Relaxed point defects in Zn7Mo6O24 (P-1)

Each is one defect in a periodic cell, named by the atoms that it adds and removes. Nearby atoms may have rearranged, and its site needn't be the most stable one. Unless it was free, the lattice is the bulk crystal's, which may come from another functional.

One Zn vacancy (Mo18O72Zn20), relaxed in r2SCANh:
110
Lattice="2.8279 5.0949 9.0799 11.3384 -2.9147 9.0593 9.5642 2.9222 -9.0859" pbc="T T T"
O 11.119 2.211 -6.609
Mo 11.125 3.64 -5.604
O 9.597 3.715 -4.791
O 12.44 3.509 -4.362
O 7.566 2.7 -2.994
O 14.548 2.755 -2.858
Zn 12.402 2.629 -2.57
Zn 5.468 2.575 -2.505
O 10.597 5.877 -2.522
Mo 8.9 1.885 -2.112
O 10.439 2.758 -2.126
Mo 15.896 1.892 -2.04
Mo 14.124 5.131 -1.422
O 12.609 4.136 -1.309
Zn 10.642 4.692 -0.915
O 8.648 4.377 -0.788
O 8.319 1.547 -0.474
O 15.46 1.546 -0.346
Zn 14.176 -0.066 0.299
O 10.844 6.299 0.368
O 12.856 1.324 0.519
O 5.648 1.415 0.505
O 19.439 1.478 0.542
O 10.668 3.395 0.716
O 17.665 3.674 0.738
Zn 8.653 3.296 0.951
Zn 15.645 3.315 1.011
O 13.729 3.849 1.309
Mo 12.232 2.726 1.42
O 6.753 3.86 1.382
Mo 5.232 2.812 1.512
Mo 10.426 6.151 2.043
O 15.88 5.246 2.076
O 8.893 5.257 2.14
O 15.144 -0.608 2.184
O 8.384 -0.707 2.462
O 8.69 2.112 2.545
Zn 13.845 5.39 2.493
O 15.8 2.142 2.598
O 18.689 -0.311 2.778
O 4.779 -0.395 2.86
O 11.734 -0.369 2.893
O 11.777 5.326 2.904
O 18.866 2.51 3.094
O 11.898 2.56 3.199
O 4.935 2.608 3.304
Mo 15.419 0.669 3.439
Mo 8.452 0.696 3.522
O 13.936 0.853 4.289
O 13.952 4.568 4.331
O 6.933 0.79 4.358
Zn 18.915 0.939 4.367
O 7.04 4.837 4.434
Zn 4.924 0.984 4.453
Zn 11.871 1.004 4.467
O 16.69 0.268 4.617
Zn 11.86 4.102 4.586
Zn 18.807 4.122 4.6
O 9.779 0.54 4.721
Zn 4.817 4.167 4.685
O 16.798 4.314 4.695
O 9.795 4.25 4.763
Mo 15.279 4.409 5.53
Mo 8.312 4.436 5.612
O 18.796 2.498 5.748
O 11.834 2.546 5.853
O 4.865 2.596 5.959
O 11.954 -0.22 6.148
O 11.995 5.475 6.159
O 18.952 5.502 6.191
O 5.043 5.417 6.274
O 7.93 2.964 6.454
O 15.039 2.993 6.506
Zn 9.885 -0.285 6.56
O 15.349 5.812 6.591
O 14.837 -0.152 6.913
O 8.587 5.715 6.866
Mo 13.305 -1.045 7.009
O 7.851 -0.14 6.977
Mo 18.5 2.292 7.54
Mo 11.499 2.38 7.632
O 16.977 1.248 7.668
O 10.002 1.257 7.743
Zn 8.086 1.79 8.041
Zn 15.077 1.81 8.102
O 6.066 1.433 8.315
O 13.063 1.712 8.337
O 4.29 3.628 8.509
O 18.085 3.691 8.546
O 10.876 3.781 8.535
O 12.886 -1.193 8.684
Zn 9.555 5.171 8.752
O 8.27 3.56 9.398
O 15.412 3.559 9.526
O 15.084 0.729 9.841
Zn 13.089 0.413 9.967
O 11.122 0.969 10.361
Mo 9.606 -0.025 10.474
Mo 7.835 3.214 11.092
O 13.293 2.347 11.179
Mo 14.83 3.221 11.165
O 13.133 -0.771 11.575
Zn 11.328 2.476 11.623
Zn 18.262 2.531 11.556
O 9.182 2.351 11.91
O 16.164 2.408 12.048
O 11.292 1.597 13.414
O 14.134 1.388 13.844
Mo 12.606 1.465 14.656
O 12.613 2.895 15.661
